Relaxed surfaces of K5Se8YZr3 (P3m1)

Miller indices refer to the conventional cell with roughly a = 4.0 Å, c = 34.5 Å. A slab's termination, or an adsorbate's site, needn't be the most stable one. Unless it was free, the lattice is the bulk crystal's, which may come from another functional.

A (0001) slab (K5Se8YZr3), relaxed in r2SCAN+rVV10 with the first 11 atoms held:
17
Lattice="3.9803 0 0 -1.9901 3.447 0 0 0 45.9243" pbc="T T F"
Se 0 0 13.312
K 0 2.298 15.572
Se 1.99 1.149 17.79
Zr 0 0 19.33
Se 0 2.298 20.871
K 1.99 1.149 23.102
Se 0 0 25.33
Zr 0 2.298 26.872
Se 1.99 1.149 28.414
K 0 0 30.643
Se 0 2.298 32.873
K 0 0 7.787
Se 0 2.298 9.996
Y 1.99 1.149 11.672
Zr 1.99 1.149 34.417
Se 0 0 35.969
K 0 2.298 38.145
